Relaxed structures: Pb(111) on YF3(111) (β-YF3 structure)

The metal film is strained to fit the substrate, and the learned potential PET-MAD placed it. DFT then relaxed the substrate's upper half and the film's two nearest planes, with the rest of the film rigid.

The strained film alone (44 Pb atoms), relaxed in r2SCAN+rVV10:
44
Lattice="-5.2555 7.7232 0 -10.1588 -7.7232 0 0 0 31.6129" pbc="T T F"
Pb -8.173 -5.609 17.437
Pb -11.021 -3.542 17.439
Pb -1.27 0.689 17.438
Pb -10.173 3.498 17.448
Pb -7.778 -2.121 17.457
Pb -13.841 -1.458 17.457
Pb -4.523 -0.727 17.5
Pb -10.606 -0.007 17.455
Pb -7.358 1.418 17.474
Pb -4.103 2.782 17.455
Pb -6.937 4.887 17.452
Pb -2.488 -0.948 20.146
Pb -14.661 0.455 20.137
Pb -11.424 1.859 20.147
Pb -2.08 2.554 20.15
Pb -8.995 -3.753 20.155
Pb -5.749 -2.361 20.156
Pb -11.837 -1.669 20.154
Pb -8.593 -0.252 20.16
Pb -5.334 1.166 20.177
Pb -8.179 3.27 20.176
Pb -4.931 4.661 20.158
Pb -10.257 -5.439 23.108
Pb -7.009 -4.035 23.108
Pb -13.092 -3.333 23.108
Pb -3.761 -2.631 23.108
Pb -9.844 -1.928 23.108
Pb -6.595 -0.524 23.108
Pb -12.678 0.178 23.108
Pb -3.347 0.88 23.108
Pb -9.43 1.582 23.108
Pb -6.182 2.986 23.108
Pb -5.768 6.497 23.108
Pb -8.23 -5.673 25.968
Pb -11.065 -3.567 25.968
Pb -7.816 -2.163 25.968
Pb -13.899 -1.46 25.968
Pb -4.568 -0.758 25.968
Pb -10.651 -0.056 25.968
Pb -1.32 0.646 25.968
Pb -7.402 1.348 25.968
Pb -4.154 2.752 25.968
Pb -10.237 3.454 25.968
Pb -6.989 4.859 25.968

The substrate's slab alone (72 F and 24 Y atoms), relaxed in r2SCAN+rVV10:
96
Lattice="-5.2555 7.7232 0 -10.1588 -7.7232 0 0 0 31.6129" pbc="T T F"
F -11.146 -0.928 5.5
F -3.439 -0.928 5.5
F -9.105 -6.395 5.818
F -6.653 1.328 5.818
F -11.129 -4.061 6.091
F -13.343 -2.385 6.112
F -5.636 -2.385 6.112
F -8.677 3.662 6.091
Y -13.104 -0.273 6.529
Y -5.397 -0.273 6.529
F -11.274 1.261 6.56
F -3.567 1.261 6.56
F -7.544 -4.262 6.693
F -5.092 3.461 6.693
Y -9.705 -0.399 7.004
Y -1.998 -0.399 7.004
Y -10.638 3.373 7.166
Y -2.931 3.373 7.166
F -7.478 -0.768 7.369
F -8.939 1.601 7.388
F -1.232 1.601 7.388
F -5.026 6.955 7.369
Y -9.539 -4.764 7.475
Y -7.087 2.959 7.475
F -9.298 -2.45 7.773
F -6.847 5.274 7.773
F -11.646 -0.984 8.098
F -3.939 -0.984 8.098
F -13.403 1.221 8.188
F -5.696 1.221 8.188
F -11.407 -3.741 8.595
F -8.955 3.982 8.595
F -6.049 -2.798 8.676
F -3.597 4.926 8.676
F -9.341 -0.24 9.17
F -1.634 -0.24 9.17
F -10.995 2.166 9.217
F -3.288 2.166 9.217
F -8.197 -4.175 9.325
F -5.745 3.548 9.325
Y -7.916 -1.936 9.659
Y -5.464 5.787 9.659
F -10.079 -5.865 9.787
F -7.628 1.859 9.787
F -13.772 -0.612 9.885
F -6.065 -0.612 9.885
Y -12.077 -2.146 10.059
Y -4.37 -2.146 10.059
Y -13.149 1.579 10.376
Y -5.442 1.579 10.376
F -9.881 -2.406 10.629
F -11.444 0.038 10.596
F -3.737 0.038 10.596
F -7.43 5.317 10.629
Y -9.588 1.395 10.816
Y -1.881 1.395 10.816
F -11.743 -4.125 11.156
F -9.292 3.598 11.156
F -6.513 -2.778 11.255
F -8.176 -0.336 11.299
F -0.469 -0.336 11.299
F -4.062 4.945 11.255
F -11.471 2.236 11.784
F -3.764 2.236 11.784
F -8.578 -4.555 11.873
F -6.126 3.168 11.873
F -11.803 -1.816 12.283
F -4.096 -1.816 12.283
F -13.577 0.418 12.361
F -5.87 0.418 12.361
F -10.672 -5.844 12.712
F -8.221 1.879 12.712
Y -10.433 -3.54 13.036
Y -7.981 4.183 13.036
F -8.586 -2.186 13.074
F -10.035 0.195 13.118
F -2.328 0.195 13.118
F -6.135 5.537 13.074
Y -6.887 -3.958 13.304
Y -4.436 3.765 13.304
Y -7.808 -0.182 13.453
Y -5.356 7.541 13.453
F -12.433 -4.046 13.788
F -9.982 3.677 13.788
F -13.95 -1.842 13.887
F -6.243 -1.842 13.887
Y -12.12 -0.302 13.922
Y -4.413 -0.302 13.922
F -8.836 -4.238 14.4
F -11.884 1.807 14.356
F -4.177 1.807 14.356
F -6.385 3.485 14.4
F -10.876 -1.908 14.663
F -3.168 -1.909 14.663
F -14.076 0.343 14.961
F -6.369 0.343 14.961

The strained film alone (44 Pb atoms), relaxed in r2SCAN+rVV10:
44
Lattice="-5.2555 7.7232 0 -10.1588 -7.7232 0 0 0 31.6129" pbc="T T F"
Pb -8.12 -5.814 16.972
Pb -10.954 -3.708 16.972
Pb -7.706 -2.304 16.972
Pb -13.789 -1.602 16.972
Pb -4.458 -0.899 16.972
Pb -10.541 -0.197 16.972
Pb -1.21 0.505 16.972
Pb -7.292 1.207 16.972
Pb -4.044 2.611 16.972
Pb -10.127 3.313 16.972
Pb -6.879 4.717 16.972
Pb -8.925 -3.932 19.671
Pb -5.676 -2.528 19.671
Pb -11.759 -1.826 19.671
Pb -2.428 -1.124 19.671
Pb -8.511 -0.421 19.671
Pb -14.594 0.281 19.671
Pb -5.263 0.983 19.671
Pb -11.346 1.685 19.671
Pb -2.014 2.387 19.671
Pb -8.097 3.089 19.671
Pb -4.849 4.493 19.671
Pb -10.164 -5.59 22.597
Pb -6.916 -4.185 22.597
Pb -12.999 -3.483 22.597
Pb -3.667 -2.781 22.597
Pb -9.75 -2.079 22.597
Pb -6.502 -0.675 22.597
Pb -12.585 0.027 22.597
Pb -3.254 0.729 22.597
Pb -9.337 1.432 22.597
Pb -6.088 2.836 22.597
Pb -5.675 6.346 22.597
Pb -8.136 -5.824 25.457
Pb -10.971 -3.717 25.457
Pb -7.723 -2.313 25.457
Pb -13.806 -1.611 25.457
Pb -4.474 -0.909 25.457
Pb -10.557 -0.207 25.457
Pb -1.226 0.495 25.457
Pb -7.309 1.197 25.457
Pb -4.061 2.602 25.457
Pb -10.144 3.304 25.457
Pb -6.895 4.708 25.457
